Relaxed structures: Pnma Ca2Ge(100) on P63/mmc MoSe2(0001)

2 cells of Ca2Ge(100) on 9 of MoSe2(0001), with [010] along [11-20]; the film is strained by +2.9% and −4.4% in the plane and +0.7% along its normal. The learned potential PET-MAD placed the film on the substrate, for up to three pairs of terminations. DFT then relaxed up to 6 Å on each side of the interface, with the rest of the substrate held and the rest of the film rigid, and the same atoms of each slab alone.

The interface (48 Ca, 24 Ge, 36 Mo and 72 Se atoms), relaxed in r2SCAN+rVV10:
180
Lattice="9.9299 0 0 -4.9649 8.5995 0 0 0 60.48" pbc="T T F"
Se 1.66 0.955 6.501
Se 4.97 0.955 6.501
Se 8.28 0.955 6.501
Se 0.005 3.822 6.501
Se 3.315 3.822 6.501
Se 6.625 3.822 6.501
Se -1.65 6.688 6.501
Se 1.66 6.688 6.501
Se 4.97 6.688 6.501
Mo 0.003 1.91 8.155
Mo 3.313 1.91 8.155
Mo 6.623 1.91 8.155
Mo -1.652 4.777 8.155
Mo 1.658 4.777 8.155
Mo 4.968 4.777 8.155
Mo -3.307 7.643 8.155
Mo 0.003 7.643 8.155
Mo 3.313 7.643 8.155
Se 1.657 0.954 9.804
Se 4.967 0.954 9.804
Se 8.277 0.954 9.804
Se 0.002 3.82 9.804
Se 3.312 3.82 9.804
Se 6.622 3.82 9.804
Se -1.653 6.687 9.804
Se 1.657 6.687 9.804
Se 4.967 6.687 9.804
Se 0 1.911 13.089
Se 3.31 1.911 13.089
Se 6.62 1.911 13.089
Se -1.655 4.777 13.089
Se 1.655 4.777 13.089
Se 4.965 4.777 13.089
Se -3.31 7.644 13.089
Se 0 7.644 13.089
Se 3.31 7.644 13.089
Mo 1.655 0.956 14.748
Mo 4.965 0.956 14.748
Mo 8.275 0.956 14.748
Mo 0 3.822 14.748
Mo 3.31 3.822 14.748
Mo 6.62 3.822 14.748
Mo -1.655 6.689 14.748
Mo 1.655 6.689 14.748
Mo 4.965 6.689 14.748
Se 0 1.911 16.408
Se 3.31 1.911 16.408
Se 6.62 1.911 16.408
Se -1.655 4.777 16.408
Se 1.655 4.777 16.408
Se 4.965 4.777 16.408
Se -3.31 7.644 16.408
Se 0 7.644 16.408
Se 3.31 7.644 16.408
Se 1.655 0.956 19.652
Se 4.965 0.956 19.652
Se 8.275 0.956 19.652
Se 0 3.822 19.652
Se 3.31 3.822 19.652
Se 6.62 3.822 19.652
Se -1.655 6.689 19.652
Se 1.655 6.689 19.652
Se 4.965 6.689 19.652
Mo 0 1.911 21.311
Mo 3.31 1.911 21.311
Mo 6.62 1.911 21.311
Mo -1.655 4.777 21.311
Mo 1.655 4.777 21.311
Mo 4.965 4.777 21.311
Mo -3.31 7.644 21.311
Mo 0 7.644 21.311
Mo 3.31 7.644 21.311
Se 1.655 0.956 22.971
Se 4.965 0.956 22.971
Se 8.275 0.956 22.971
Se 0 3.822 22.971
Se 3.31 3.822 22.971
Se 6.62 3.822 22.971
Se -1.655 6.689 22.971
Se 1.655 6.689 22.971
Se 4.965 6.689 22.971
Se 4.96 4.764 26.137
Se -0.003 1.931 26.186
Se 3.314 1.905 26.202
Se 6.605 1.903 26.201
Se -1.661 4.781 26.218
Se 1.652 4.779 26.216
Se -3.303 7.644 26.205
Se -0.005 7.631 26.225
Se 3.292 7.643 26.205
Mo 8.286 0.983 27.849
Mo 3.349 3.834 27.84
Mo 6.571 3.833 27.84
Mo 4.961 6.632 27.822
Mo 4.959 0.942 27.877
Mo 1.636 0.982 27.851
Mo -0.003 3.813 27.872
Mo -1.655 6.684 27.886
Mo 1.642 6.681 27.885
Se 3.304 1.912 29.516
Se 6.615 1.91 29.515
Se -1.682 4.74 29.541
Se 1.673 4.738 29.544
Se 4.96 4.776 29.543
Se -3.366 7.665 29.482
Se 3.355 7.665 29.481
Se -0.003 1.92 29.551
Se -0.005 7.651 29.587
Ca -2.144 6.618 31.879
Ca 2.143 6.615 31.881
Ca 2.424 2.984 32.238
Ca 7.495 2.987 32.238
Ge 4.957 4.829 33.083
Ge -0.005 4.835 33.258
Ge 7.372 0.461 33.65
Ge 2.553 0.459 33.65
Ca 4.963 7.723 33.919
Ca -0.001 7.612 34.371
Ca 4.959 2.371 34.949
Ca -0.004 2.414 35.072
Ca -2.585 5.444 35.332
Ca 2.584 5.444 35.333
Ca 2.472 0.342 36.563
Ca 7.448 0.343 36.563
Ge 4.962 7.424 37.111
Ge 2.484 3.148 37.278
Ge 7.449 3.148 37.278
Ge -0.002 7.45 37.315
Ca 0.003 4.641 37.934
Ca 4.968 4.641 37.934
Ca -0.011 1.234 38.994
Ca 4.954 1.234 38.994
Ca -2.476 6.692 39.259
Ca 2.489 6.692 39.259
Ca 2.473 3.286 40.319
Ca 7.438 3.286 40.319
Ge -0.003 4.782 40.972
Ge 4.962 4.782 40.972
Ge 2.479 0.482 41.114
Ge 7.444 0.482 41.114
Ca -0.007 7.588 41.767
Ca 4.958 7.588 41.767
Ca 0.007 2.394 42.827
Ca 4.971 2.394 42.827
Ca -2.493 5.531 43.092
Ca 2.472 5.531 43.092
Ca 2.486 0.342 44.152
Ca 7.451 0.342 44.152
Ge 0.001 7.447 44.81
Ge 4.966 7.447 44.81
Ge 2.484 3.148 44.944
Ge 7.449 3.148 44.944
Ca 0.003 4.641 45.601
Ca 4.968 4.641 45.601
Ca -0.011 1.234 46.66
Ca 4.954 1.234 46.66
Ca -2.476 6.692 46.926
Ca 2.489 6.692 46.926
Ca 2.473 3.286 47.986
Ca 7.438 3.286 47.986
Ge -0.003 4.782 48.639
Ge 4.962 4.782 48.639
Ge 2.479 0.482 48.781
Ge 7.444 0.482 48.781
Ca -0.001 7.584 49.363
Ca 4.964 7.584 49.363
Ca -0.007 2.397 50.499
Ca 4.958 2.397 50.499
Ca -2.483 5.521 50.858
Ca 2.482 5.521 50.858
Ca 2.476 0.252 51.776
Ca 7.441 0.252 51.776
Ge -0.009 7.487 52.291
Ge 4.956 7.487 52.291
Ge 2.475 3.071 52.928
Ge 7.44 3.071 52.928
Ca -0.005 4.914 53.483
Ca 4.96 4.914 53.483
Ca -0.003 1.34 53.983
Ca 4.962 1.34 53.983

The strained slab of Pnma Ca2Ge(100) alone (48 Ca and 24 Ge atoms), relaxed in r2SCAN+rVV10:
72
Lattice="9.9299 0 0 -4.9649 8.5995 0 0 0 35.84" pbc="T T F"
Ca -2.492 6.56 6.89
Ca 2.468 6.561 6.89
Ca 2.47 2.989 7.35
Ca 7.436 2.989 7.349
Ge -0.015 4.844 7.957
Ge 4.95 4.846 7.962
Ge 2.477 0.423 8.564
Ge 7.436 0.424 8.564
Ca -0.008 7.663 9.087
Ca 4.957 7.673 9.078
Ca -0.01 2.426 9.992
Ca 4.955 2.418 9.989
Ca -2.493 5.522 10.377
Ca 2.488 5.522 10.376
Ca 2.472 0.351 11.493
Ca 7.437 0.351 11.494
Ge -0.008 7.431 12.122
Ge 4.957 7.429 12.117
Ge 2.482 3.148 12.225
Ge 7.446 3.148 12.225
Ca 0 4.641 12.881
Ca 4.965 4.641 12.881
Ca -0.014 1.234 13.941
Ca 4.951 1.234 13.941
Ca -2.479 6.692 14.206
Ca 2.486 6.692 14.206
Ca 2.471 3.286 15.267
Ca 7.436 3.286 15.267
Ge -0.006 4.782 15.919
Ge 4.96 4.782 15.919
Ge 2.477 0.482 16.061
Ge 7.441 0.482 16.061
Ca -0.01 7.588 16.714
Ca 4.955 7.588 16.714
Ca 0.004 2.394 17.775
Ca 4.969 2.394 17.775
Ca -2.495 5.531 18.039
Ca 2.469 5.531 18.039
Ca 2.483 0.342 19.099
Ca 7.448 0.342 19.099
Ge -0.002 7.447 19.758
Ge 4.963 7.447 19.758
Ge 2.482 3.148 19.892
Ge 7.446 3.148 19.892
Ca 0 4.641 20.548
Ca 4.965 4.641 20.548
Ca -0.014 1.234 21.608
Ca 4.951 1.234 21.608
Ca -2.479 6.692 21.873
Ca 2.486 6.692 21.873
Ca 2.471 3.286 22.933
Ca 7.436 3.286 22.933
Ge -0.006 4.782 23.586
Ge 4.96 4.782 23.586
Ge 2.477 0.482 23.728
Ge 7.441 0.482 23.728
Ca -0.004 7.584 24.31
Ca 4.961 7.584 24.31
Ca -0.01 2.397 25.447
Ca 4.955 2.397 25.447
Ca -2.485 5.521 25.806
Ca 2.48 5.521 25.806
Ca 2.473 0.252 26.724
Ca 7.438 0.252 26.724
Ge -0.012 7.487 27.238
Ge 4.953 7.487 27.238
Ge 2.473 3.071 27.875
Ge 7.438 3.071 27.875
Ca -0.008 4.914 28.431
Ca 4.957 4.914 28.431
Ca -0.006 1.34 28.93
Ca 4.959 1.34 28.93
